Relaxed structures: amorphous SiO2/HfO2 with an oxide layer of 75% Eu and 25% P

Each slab has the added oxide between SiO2 below and HfO2 above. Learned potentials melted, quenched and relaxed it. DFT then relaxed only its middle, for up to 12 steps.

A slab (Eu6Hf24O110P2Si24), relaxed in r2SCAN:
166
Lattice="10.5 0 0 0 10.5 0 0 0 30" pbc="T T F"
O 4.05 3.231 5.435
O 6.595 4.036 5.508
O 1.349 4.02 5.688
O 7.47 6.649 5.698
O 6.12 1.372 5.845
O 3.249 5.728 5.918
O 5.039 7.69 5.853
Si 5.555 2.891 6.02
O 9.084 4.483 6.106
O 6.96 9.418 6.055
Si 2.902 4.169 6.168
Si 7.578 5.099 6.272
Si 6.583 7.89 6.335
O 8.576 0.774 6.526
Si 0.034 3.964 6.672
Si 3.808 7.034 6.682
Si 7.029 0.372 6.781
O 2.605 8.134 6.792
O 0.534 10.145 7.024
O 0.008 2.388 7.06
Si 9.966 0.881 7.337
O 5.448 2.96 7.626
Si 1.488 8.949 7.678
O 2.979 3.756 7.759
O 6.995 5.216 7.807
O 0.316 5.029 7.864
O 6.71 7.757 7.959
O 4.504 6.445 8.056
O 0.514 7.755 8.234
O 6.599 0.377 8.405
Si 6.077 6.374 8.526
Si 4.164 3.02 8.583
O 2.411 9.719 8.763
O 9.461 0.794 8.866
Si 0.559 6.25 8.874
O 3.743 1.508 8.992
Si 7.896 0.705 9.441
O 2.061 5.999 9.465
Si 2.929 0.339 9.813
O 4.246 4.092 9.806
O 9.927 6.164 10.033
O 7.708 2.212 10.086
O 6.233 6.378 10.111
Si 3.042 5.074 10.425
O 7.9 9.999 10.523
O 1.61 0.892 10.609
O 3.9 10.125 10.876
O 2.107 4.156 11.313
O 3.879 6.178 11.289
Si 8.426 2.786 11.433
O 9.963 2.147 11.514
Si 9.366 6.145 11.543
Si 5.411 6.636 11.487
O 8.752 4.42 11.615
O 8.63 7.643 11.711
Si 0.504 0.841 11.788
Si 8.675 9.285 11.77
O 10.213 9.893 11.785
O 5.392 8.197 11.94
Si 4.468 9.514 12.273
O 6.23 5.696 12.528
O 7.603 2.041 12.634
O 10.422 6.047 12.741
O 5.479 0.198 12.826
Eu 0.604 3.915 12.797
O 7.969 9.902 13.107
O 1.097 1.22 13.233
Si 6.947 0.67 13.341
O 3.284 9.137 13.311
Si 6.021 5.385 14.113
O 4.325 5.521 14.135
O 2.435 3.807 14.345
O 6.36 3.889 14.63
Eu 1.794 8.306 14.666
O 10.18 3.359 14.771
O 6.814 1.137 14.869
O 6.742 6.541 14.938
P 3.26 4.877 15.042
Eu 1.103 1.815 15.41
O 2.357 6.101 15.446
Eu 8.28 2.853 15.666
Eu 5.099 2.239 15.84
O 10.313 8.17 15.779
O 9.6 0.978 16.108
O 3.784 0.539 16.247
Eu 8.47 6.783 16.176
O 3.934 4.275 16.251
O 1.432 10.152 16.315
O 2.997 8.323 16.724
O 8.412 4.715 17.001
Hf 9.856 9.778 17.004
Si 2.918 9.958 17.035
O 8.105 8.699 17.169
O 6.581 2.301 17.392
Hf 2.594 6.465 17.59
O 1.441 2.203 17.7
O 1.708 4.666 17.651
O 6.937 6.597 18.413
P 1.951 3.39 18.462
O 4.237 6.33 18.48
O 8.546 0.038 18.714
O 3.203 10.077 18.679
O 3.444 3.184 18.805
O 9.525 6.628 18.812
O 0.416 9.771 18.762
O 6.088 10.184 18.807
O 8.772 2.944 18.934
Hf 7.993 4.992 18.887
Hf 7.203 1.532 19.047
Hf 7.196 8.446 18.96
O 1.889 6.774 19.5
O 1.169 3.638 19.779
O 6.318 4.045 19.765
O 5.497 8.196 20.225
Hf 1.817 10.134 20.211
Hf 3.949 6.837 20.336
Hf 4.761 10.165 20.299
O 5.69 1.499 20.437
Hf 4.665 3.272 20.393
Hf 0.02 6.762 20.413
Hf 9.521 10.118 20.388
Hf 9.96 2.887 20.484
O 0.485 1.096 20.623
O 8.328 8.48 20.717
O 9.141 4.891 20.753
O 3.206 1.074 20.88
O 8.452 1.375 20.934
O 0.486 8.648 20.916
O 3.164 8.672 20.923
O 3.573 4.934 20.96
O 4.5 3.152 22.53
O 9.75 3.153 22.525
O 4.498 6.65 22.523
O 9.748 6.651 22.518
O 4.503 10.155 22.529
O 9.752 10.156 22.522
O 1.97 3.153 22.724
O 7.219 3.15 22.722
O 1.967 6.653 22.713
O 7.218 6.652 22.712
O 1.973 10.155 22.723
O 7.22 10.151 22.72
Hf 3.087 1.404 23.014
Hf 8.336 1.401 23.007
Hf 3.084 4.904 23.007
Hf 8.334 4.902 23.001
Hf 3.084 8.402 23.005
Hf 8.334 8.401 22.999
Hf 0.495 3.152 24.113
Hf 5.748 3.151 24.115
Hf 5.747 6.649 24.108
Hf 0.495 6.652 24.105
Hf 5.748 10.149 24.114
Hf 0.497 10.151 24.11
O 1.641 1.403 24.537
O 4.45 1.405 24.493
O 6.893 1.399 24.534
O 9.698 1.404 24.485
O 1.64 4.905 24.531
O 4.448 4.905 24.485
O 6.892 4.903 24.529
O 9.697 4.907 24.48
O 1.642 8.399 24.53
O 4.45 8.4 24.48
O 6.893 8.398 24.53
O 9.699 8.403 24.475

A slab (Eu6Hf24O110P2Si24), relaxed in r2SCAN:
166
Lattice="10.5 0 0 0 10.5 0 0 0 30" pbc="T T F"
O 5.556 5.339 5.484
O 2.915 6.08 5.511
O 3.831 10.454 5.524
O 4.749 7.971 5.605
O 6.627 9.704 5.628
O 1.243 9.675 5.758
O 7.293 3.114 6.036
Si 4.431 6.442 5.99
O 9.223 9.119 6.026
O 1.045 4.351 6.145
O 0.517 7.113 6.143
Si 5.069 9.499 6.063
Si 2.395 0.167 6.322
O 1.891 1.73 6.377
O 9.864 2.401 6.448
Si 1.555 5.878 6.4
Si 6.113 4.17 6.483
Si 0.204 8.68 6.535
Si 7.862 9.688 6.704
Si 0.844 2.901 6.881
Si 8.362 2.306 7.014
O 4.822 3.277 6.955
O 8.015 0.734 7.193
O 4.457 6.346 7.604
O 5.171 9.845 7.662
O 6.718 4.893 7.821
O 2.683 10.059 7.809
O 7.599 8.615 7.919
O 1.917 5.953 7.982
O 0.293 8.938 8.142
Si 4.509 2.993 8.534
O 8.348 3.036 8.485
O 0.941 3.118 8.495
Si 4.021 10.445 8.644
O 3.85 1.557 8.733
Si 3.371 5.82 8.666
Si 7.117 3.914 9.065
O 3.652 4.265 9.084
O 8.126 6.471 9.32
O 5.872 2.95 9.43
Si 7.948 8.061 9.383
Si 0.282 9.018 9.745
O 3.53 6.683 10.021
Si 0.393 3.316 10.083
O 9.997 4.706 10.143
O 9.325 8.471 10.13
O 4.149 9.865 10.092
Si 8.495 5.289 10.386
O 1.473 8.173 10.381
O 6.831 8.657 10.38
O 0.325 10.464 10.452
O 9.856 2.223 10.813
O 1.684 3.351 11.022
Si 2.693 7.477 11.148
Si 9.834 0.747 11.493
O 8.309 0.144 11.566
Si 7.165 9.489 11.739
Si 4.199 9.971 11.717
O 8.334 5.901 11.871
O 3.587 8.478 12.052
O 2.02 6.382 12.154
O 5.754 10.137 12.174
O 3.381 0.676 12.328
Eu 2.745 2.717 12.746
O 7.595 8.393 12.852
O 10.445 0.614 13.02
Si 7.669 6.731 13.118
O 6.209 6.169 13.42
O 3.194 4.862 13.748
P 2.144 5.989 13.666
O 1.1 3.024 14.153
O 0.753 5.707 14.16
O 8.628 6.814 14.412
O 2.694 7.152 14.484
Si 0.052 10.495 14.55
O 1.264 9.433 14.792
O 5.154 8.52 14.918
O 9.304 9.569 14.97
O 2.727 1.454 15.13
Eu 4.825 6.267 15.092
Eu 10.465 7.496 15.281
P 1.471 2.299 15.44
O 0.286 1.251 15.639
Eu 7.238 8.873 15.562
Eu 3.382 9.47 15.702
O 6.893 0.494 16.003
O 6.6 6.637 16.346
O 5.063 3.43 16.493
O 1.646 3.243 16.615
O 3.516 7.532 16.996
Hf 5.988 1.825 17.105
O 8.414 4.528 17.115
O 8.996 7.247 17.102
O 4.423 0.472 17.174
Si 7.826 6.037 17.162
Eu 3.507 3.73 18.143
O 7.573 2.001 18.573
O 2.39 1.841 18.771
O 7.432 6.163 18.764
Hf 3.828 7.596 18.947
O 2.539 9.344 18.858
O 7.786 9.303 18.871
O 5.018 2.193 18.968
O 10.127 2.218 18.973
Hf 8.998 3.907 18.971
O 4.644 5.705 18.966
O 5.088 9.211 19.02
O 10.256 9.285 18.986
O 10.066 5.698 19.072
Hf 3.778 0.425 19.262
Hf 8.961 0.472 19.319
Hf 8.976 7.601 19.312
O 2.09 4.119 19.96
O 2.177 7.217 20.104
O 7.529 4.015 20.283
Hf 1.157 2.241 20.368
Hf 6.132 5.724 20.394
Hf 1.188 9.218 20.397
Hf 6.358 2.303 20.481
Hf 0.953 5.646 20.518
Hf 6.458 9.226 20.5
O 7.583 0.555 20.741
O 2.292 0.47 20.778
O 7.573 7.526 20.754
O 5.057 0.497 20.922
O 10.29 0.485 20.891
O 10.256 3.901 20.946
O 5.025 7.484 20.9
O 10.301 7.54 20.938
O 5.152 3.968 20.999
O 0.991 2.231 22.578
O 6.241 2.232 22.576
O 0.993 5.732 22.581
O 6.242 5.733 22.578
O 0.995 9.226 22.583
O 6.243 9.229 22.579
O 3.715 2.24 22.772
O 8.964 2.231 22.771
O 3.713 5.742 22.774
O 8.965 5.735 22.774
O 3.715 9.237 22.774
O 8.966 9.231 22.774
Hf 4.83 0.487 23.06
Hf 10.08 0.482 23.061
Hf 4.83 3.99 23.06
Hf 10.08 3.983 23.061
Hf 4.832 7.489 23.063
Hf 10.084 7.483 23.066
Hf 2.244 2.238 24.162
Hf 7.492 2.231 24.161
Hf 2.244 5.738 24.166
Hf 7.495 5.732 24.163
Hf 2.247 9.236 24.167
Hf 7.496 9.231 24.163
O 0.949 0.488 24.536
O 6.197 0.486 24.535
O 0.948 3.988 24.536
O 6.198 3.986 24.535
O 0.953 7.482 24.542
O 6.203 7.483 24.537
O 3.39 0.489 24.585
O 8.64 0.481 24.585
O 3.391 3.989 24.587
O 8.64 3.98 24.584
O 3.396 7.49 24.593
O 8.645 7.483 24.591

A slab (Eu6Hf24O110P2Si24), relaxed in r2SCAN:
166
Lattice="10.5 0 0 0 10.5 0 0 0 29" pbc="T T F"
O 7.792 6.409 5.04
O 5.131 6.697 5.149
O 9.318 0.576 5.154
O 4.4 3.028 5.231
O 6.5 4.325 5.193
O 0.735 9.336 5.178
O 9.634 3.344 5.324
O 1.735 3.892 5.416
O 2.828 7.731 5.438
O 7.236 1.981 5.479
O 10.344 5.91 5.531
Si 6.416 5.857 5.615
Si 8.843 1.992 5.814
Si 5.953 2.95 5.795
O 9.013 8.357 5.794
Si 0.259 4.372 5.935
Si 9.833 9.723 5.89
Si 9.035 6.769 5.996
Si 2.049 9.017 6.035
Si 3.193 3.701 6.144
O 2.794 10.474 6.143
Si 3.943 6.858 6.251
O 3.531 5.275 6.625
O 6.294 5.914 7.244
O 3.059 2.506 7.266
O 9.304 1.963 7.383
O 5.747 2.725 7.384
Si 2.815 0.906 7.495
O 4.352 7.884 7.487
O 1.593 8.544 7.518
O 9.842 10.011 7.49
O 0.318 4.396 7.562
O 8.743 6.346 7.569
Si 10.226 0.905 8.217
O 1.346 0.961 8.186
Si 7.461 5.685 8.346
O 3.918 0.04 8.381
O 7.516 4.09 8.663
O 1.661 6.274 8.736
Si 4.169 8.944 8.752
Si 6.215 3.154 8.909
Si 0.626 5.107 8.918
Si 1.559 7.896 8.983
O 9.833 0.787 9.74
O 6.804 1.871 9.725
O 7.205 6.447 9.708
O 2.907 8.434 9.66
O 5.102 4.023 9.758
O 0.217 8.114 9.823
O 5.403 8.92 9.766
O 0.076 4.61 10.256
Si 7.197 1.315 11.207
Si 4.296 4.293 11.207
Si 10.137 0.656 11.325
Si 5.511 9.385 11.332
O 6.891 10.257 11.317
O 3.346 5.629 11.415
O 3.468 2.995 11.501
Si 0.012 8.053 11.475
O 8.745 1.486 11.782
O 0.806 1.629 11.821
Eu 7.253 6.52 11.811
O 10.304 9.642 11.811
O 9.258 7.218 11.948
O 1.381 7.321 11.983
O 4.271 10.19 11.98
O 6.296 2.166 12.235
Eu 10.105 3.585 12.22
O 7.994 4.322 12.238
O 5.506 4.644 12.317
O 5.729 8.131 12.338
Si 2.357 6.18 12.635
Eu 2.969 1.397 12.85
Si 6.678 3.61 12.863
O 1.463 4.87 13.161
O 1.942 9.941 13.677
O 3.094 6.854 13.909
Eu 4.207 8.939 14.051
O 10.498 3.111 14.283
O 6.828 3.435 14.421
Si 1.333 3.939 14.64
O 4.22 0.642 14.714
O 2.665 2.976 14.697
O 10.332 9.733 15.109
P 1.31 9.983 15.072
O 5.602 7.82 15.468
O 7.32 5.898 15.738
O 1.57 0.826 15.809
O 1.178 4.935 15.863
O 2.202 8.957 15.866
Hf 3.489 1.682 16.201
Hf 6.822 3.894 16.322
Eu 2.457 6.634 16.275
P 6.185 6.745 16.348
O 5.066 3.045 16.57
O 5.081 5.66 16.609
Eu 9.245 0.65 16.676
O 7.706 2.365 17.218
O 7.636 9.82 17.183
O 3.562 0.189 17.635
O 0.756 7.606 17.611
O 6.689 7.288 17.709
O 10.376 2.477 18.01
O 2.917 5.277 18.048
O 3.389 7.881 18.05
O 3.24 2.63 18.141
Hf 2.004 9.39 18.12
O 0.111 10.183 18.172
Hf 4.538 4.222 18.273
O 6.701 4.432 18.39
Hf 7.116 9.623 18.994
O 8.993 5.795 19.142
O 5.806 0.684 19.176
Hf 7.146 2.322 19.216
Hf 10.426 4.184 19.161
Hf 10.314 7.333 19.307
O 8.476 0.719 19.385
Hf 3.818 1.283 19.424
Hf 0.135 1.221 19.535
Hf 6.811 6.428 19.536
Hf 3.028 6.648 19.512
O 1.105 5.771 19.639
O 2.013 0.386 19.664
O 4.916 5.755 19.666
O 5.143 2.982 19.889
O 1.661 8.297 19.945
O 5.714 8.305 19.884
O 8.544 8.324 19.87
O 1.303 3.035 20.015
O 8.805 3.238 19.993
O 3.435 1.833 21.562
O 6.936 1.833 21.564
O 10.438 1.831 21.562
O 3.439 7.084 21.554
O 6.94 7.084 21.556
O 10.438 7.083 21.554
O 3.435 4.358 21.749
O 6.941 9.613 21.748
O 6.937 4.36 21.752
O 10.438 4.358 21.752
O 3.443 9.611 21.751
O 10.438 9.61 21.752
Hf 1.686 3.241 22.044
Hf 5.185 3.244 22.042
Hf 8.686 3.244 22.043
Hf 1.69 8.495 22.035
Hf 5.191 8.495 22.035
Hf 8.688 8.495 22.038
Hf 3.441 0.579 23.145
Hf 6.94 0.579 23.145
Hf 10.438 0.578 23.146
Hf 3.437 5.831 23.138
Hf 6.938 5.832 23.14
Hf 10.439 5.831 23.14
O 1.686 1.872 23.52
O 5.183 1.876 23.518
O 8.69 1.874 23.518
O 1.687 7.124 23.507
O 5.188 7.127 23.509
O 8.691 7.125 23.512
O 1.688 4.682 23.569
O 5.186 4.686 23.564
O 8.687 4.684 23.567
O 1.691 9.929 23.565
O 5.193 9.932 23.567
O 8.686 9.93 23.57

A slab (Eu6Hf24O110P2Si24), relaxed in r2SCAN:
166
Lattice="10.5 0 0 0 10.5 0 0 0 30" pbc="T T F"
O 3.676 7.601 5.409
O 3.082 10.198 5.543
O 5.307 5.463 5.624
O 2.122 2.226 5.706
O 2.661 4.949 5.699
O 0.123 4.007 5.901
O 5.762 9.239 5.916
Si 3.829 6.07 6.006
O 0.396 0.261 6.134
O 7.292 7.121 6.149
Si 4.127 9.036 6.088
O 7.866 4.524 6.158
O 8.358 9.813 6.213
Si 1.979 0.696 6.281
O 8.884 2.026 6.259
Si 1.704 3.715 6.262
Si 6.698 5.622 6.505
Si 9.169 3.607 6.583
Si 7.172 8.71 6.582
Si 9.377 0.523 6.711
O 3.804 6.419 7.589
O 4.008 9.13 7.705
O 2.336 0.606 7.876
O 1.901 3.538 7.865
O 6.119 5.39 8.057
O 9.402 3.874 8.168
O 7.287 8.563 8.216
O 9.405 0.626 8.338
O 8.967 6.445 8.452
Si 3.455 10.267 8.7
Si 4.685 5.792 8.78
Si 9.754 5.168 9.073
O 0.86 5.498 9.125
Si 8.414 7.812 9.126
O 4.608 0.813 9.223
Si 2.075 4.394 9.215
O 3.682 4.613 9.3
O 9.576 8.842 9.586
Si 9.495 10.453 9.798
O 4.852 6.799 9.996
O 2.816 9.524 9.958
O 7.597 7.299 10.423
O 8.13 0.343 10.581
O 9.396 4.822 10.597
O 1.891 3.713 10.735
O 0.221 0.447 10.771
Si 4.797 1.152 10.786
O 6.166 1.96 11.061
Eu 3.772 8.126 11.211
O 5.046 10.151 11.442
O 3.567 1.897 11.552
Si 7.497 1.295 11.719
Si 3.066 3.418 11.902
O 4.396 4.338 11.961
Si 7.322 6.987 11.953
Eu 10.246 3.646 12.225
Si 0.442 0.168 12.375
O 8.471 2.328 12.412
O 6.651 5.588 12.38
O 6.283 8.178 12.459
O 2.356 7.138 12.7
O 8.759 7.171 12.704
O 1.748 9.719 12.75
Si 5.857 9.709 12.81
O 9.645 9.752 12.811
O 7.003 0.329 12.994
Si 5.522 4.662 13.12
O 0.568 1.53 13.195
O 2.216 3.745 13.264
Si 1.815 8.354 13.63
Si 9.379 8.356 13.586
O 4.67 9.604 13.85
O 6.073 3.359 13.903
O 0.328 7.934 14.161
O 9.723 3.942 14.31
O 4.738 5.46 14.309
Eu 2.559 5.757 14.671
O 8.211 8.586 14.687
Eu 8.002 2.53 14.827
O 2.773 8.263 14.925
Eu 1.268 2.599 15.221
O 6.409 9.929 15.732
O 1.106 4.638 15.812
Hf 4.433 9.229 15.788
O 7.708 4.557 15.892
P 7.798 9.365 15.962
O 8.857 10.478 16.105
Eu 5.373 4.105 16.188
O 3.501 2.69 16.297
O 9.771 2.464 16.434
Hf 9.603 4.809 16.398
O 9.899 6.756 16.488
O 3.462 0.113 16.596
O 3.568 5.534 16.778
O 6.782 2.365 16.926
O 4.812 7.618 16.951
O 7.724 8.351 17.076
O 1.485 1.528 17.419
Si 3.142 1.517 17.371
O 2.366 7.651 17.443
P 3.638 6.828 17.574
Hf 10.016 0.865 17.669
Hf 0.326 7.459 18.027
O 0.71 9.617 18.303
O 5.668 4.346 18.506
O 8.673 4.658 18.46
O 0.879 5.608 18.482
Hf 7.3 3.134 18.611
O 5.589 9.592 18.659
O 8.612 10.14 18.72
O 3.902 1.494 18.813
Hf 7.279 8.586 19.043
O 9.273 2.046 19.12
O 3.879 6.546 19.067
O 9.169 7.428 19.311
O 6.719 1.708 19.947
O 6.698 6.847 19.895
Hf 5.088 0.375 20.007
O 1.375 7.603 20.075
Hf 1.527 9.523 20.126
Hf 5.276 5.408 20.151
Hf 8.637 5.707 20.17
Hf 1.692 5.641 20.259
Hf 8.499 0.694 20.384
O 7.036 4.451 20.734
O 3.425 9.862 20.71
O 3.421 4.675 20.766
O 10.407 4.858 20.813
O 7.002 9.766 20.776
O 10.294 10.09 20.835
O 1.657 0.611 22.406
O 5.157 0.613 22.4
O 8.648 0.613 22.403
O 1.659 5.862 22.41
O 5.161 5.865 22.412
O 8.65 5.863 22.414
O 1.661 3.333 22.599
O 5.158 3.336 22.604
O 8.656 3.337 22.602
O 1.66 8.583 22.602
O 5.163 8.583 22.605
O 8.659 8.583 22.602
Hf 3.41 4.45 22.893
Hf 10.409 4.45 22.891
Hf 6.907 4.453 22.896
Hf 3.412 9.697 22.886
Hf 6.909 9.699 22.886
Hf 10.409 9.698 22.887
Hf 1.659 1.861 23.989
Hf 5.157 1.859 23.989
Hf 8.655 1.862 23.988
Hf 1.66 7.113 23.994
Hf 5.161 7.112 23.999
Hf 8.658 7.114 23.998
O 3.411 0.563 24.359
O 6.904 0.566 24.36
O 10.402 0.566 24.359
O 3.406 3.006 24.418
O 6.907 3.008 24.418
O 10.41 3.006 24.411
O 3.409 5.816 24.368
O 6.906 5.816 24.376
O 10.41 5.816 24.366
O 3.41 8.258 24.416
O 6.912 8.261 24.421
O 10.41 8.259 24.416

A slab (Eu6Hf24O110P2Si24), relaxed in r2SCAN:
166
Lattice="10.5 0 0 0 10.5 0 0 0 30" pbc="T T F"
O 2.317 4.683 5.468
O 10.159 4.002 5.63
O 4.77 3.497 5.661
O 4.715 6.122 5.739
O 7.372 3.883 6.02
Si 3.841 4.795 6.06
O 1.594 2.268 6.242
Si 1.159 3.825 6.256
O 6.919 7.622 6.272
O 6.469 1.469 6.494
Si 6.066 3.047 6.544
O 2.811 0.039 6.614
Si 8.874 3.632 6.582
O 8.157 9.908 6.615
Si 5.41 7.195 6.748
O 4.389 8.449 6.817
O 8.982 2.022 6.875
O 9.612 7.793 7.029
Si 7.846 0.887 7.171
Si 8.081 8.376 7.156
Si 2.26 1.358 7.391
Si 3.17 9.232 7.507
O 3.602 4.779 7.659
O 1.856 8.238 7.674
O 1.033 4.197 7.843
O 8.996 4.578 7.904
O 5.712 3.369 8.116
Si 0.318 7.854 8.15
O 3.384 2.216 8.203
O 5.585 6.609 8.264
O 1.217 0.791 8.493
Si 4.162 3.597 8.602
O 7.567 8.204 8.715
O 7.768 0.681 8.757
Si 10.361 4.846 8.757
O 0.245 6.421 8.923
O 3.718 9.927 8.884
O 10.392 9.069 9.126
Si 6.683 7.009 9.383
O 7.398 5.61 9.825
Si 0.823 10.401 9.805
Si 6.825 1.32 10.006
O 5.188 1.037 10.113
O 4.07 3.716 10.174
O 7.197 2.903 10.279
O 10.258 4.29 10.292
Si 3.903 10.473 10.349
O 2.281 0.074 10.676
O 6.075 7.626 10.715
Si 7.224 4.408 10.889
O 3.595 6.151 10.939
O 10.379 0.395 11.024
O 7.381 0.558 11.297
Si 4.251 4.773 11.379
O 4.388 9.466 11.509
O 5.861 4.633 11.784
Si 10.064 4.982 11.809
O 0.206 6.444 11.802
O 8.393 4.596 12.047
Si 5.403 8.301 11.995
Eu 2.285 6.586 12.646
Si 10.395 0.286 12.665
O 3.374 4.3 12.675
Si 7.463 10.37 12.711
O 6.596 9.025 12.858
O 4.697 7.314 13.027
O 8.977 10.075 13.045
O 0.198 4.342 13.158
O 0.931 9.658 13.23
O 0.079 1.661 13.433
O 6.823 0.98 13.831
Eu 7.164 3.739 14.267
Si 3.53 4.098 14.339
O 2.497 8.074 14.401
O 5.055 3.734 14.648
Si 1.402 9.227 14.726
Hf 0.361 3.134 14.778
O 3.11 5.633 14.794
O 2.381 3.098 14.855
Eu 4.806 7.8 15.197
P 6.737 0.446 15.338
O 8.8 2.878 15.397
O 5.694 9.887 15.455
O 8.194 0.021 15.633
O 2.024 10.414 15.595
O 7.667 5.375 15.696
O 0.294 8.393 15.662
O 6.45 1.663 16.225
O 0.332 1.847 16.343
Eu 1.688 6.6 16.261
O 7.166 7.76 16.265
O 0.42 4.671 16.447
O 5.471 5.979 16.719
P 6.981 6.299 16.676
O 3.496 7.991 16.904
Hf 8.973 1.715 17.075
Eu 9.07 8.966 17.064
Hf 1.887 0.914 17.278
O 3.971 0.68 17.508
O 10.439 0.061 17.891
O 7.774 0.295 18.108
O 7.436 6.158 18.157
Hf 5.744 1.291 18.332
O 1.864 2.882 18.319
O 7.037 3.006 18.378
O 1.364 6.19 18.403
Hf 3.912 9.154 18.43
Hf 0.407 4.352 18.461
O 9.6 2.766 18.639
O 2.118 9.915 18.684
Eu 5.446 4.689 18.777
O 5.653 9.928 19.1
O 4.552 2.599 19.27
O 9.028 8.346 19.275
O 3.907 7.598 19.602
O 9.332 4.986 19.741
O 3.686 4.891 19.965
Hf 7.627 9.972 20.041
Hf 0.515 10.107 19.968
Hf 2.78 3.017 20.116
Hf 8.146 3.06 20.057
Hf 2.398 6.522 20.108
Hf 8.179 6.612 20.082
O 9.312 0.546 20.288
O 6.802 1.377 20.466
O 1.338 4.535 20.484
O 6.88 4.749 20.503
O 1.513 1.277 20.56
O 6.875 8.098 20.614
O 1.175 8.192 20.588
O 2.693 2.963 22.189
O 7.944 2.96 22.193
O 2.689 6.47 22.187
O 7.941 6.459 22.192
O 2.695 9.961 22.185
O 7.946 9.954 22.193
O 0.168 2.963 22.381
O 5.42 2.961 22.387
O 0.164 6.464 22.381
O 5.416 6.461 22.384
O 0.169 9.962 22.38
O 5.421 9.961 22.386
Hf 1.286 1.212 22.67
Hf 6.536 1.21 22.679
Hf 1.282 4.715 22.672
Hf 6.532 4.713 22.677
Hf 1.285 8.213 22.669
Hf 6.534 8.211 22.677
Hf 3.948 2.96 23.773
Hf 9.2 2.96 23.774
Hf 3.945 6.463 23.772
Hf 9.198 6.461 23.773
Hf 3.948 9.96 23.771
Hf 9.203 9.958 23.773
O 2.657 1.214 24.142
O 7.909 1.213 24.148
O 2.653 4.717 24.143
O 7.907 4.713 24.147
O 2.656 8.217 24.143
O 7.907 8.21 24.149
O 5.097 1.21 24.199
O 10.349 1.21 24.194
O 5.094 4.712 24.2
O 10.347 4.712 24.196
O 5.096 8.209 24.199
O 10.349 8.211 24.196
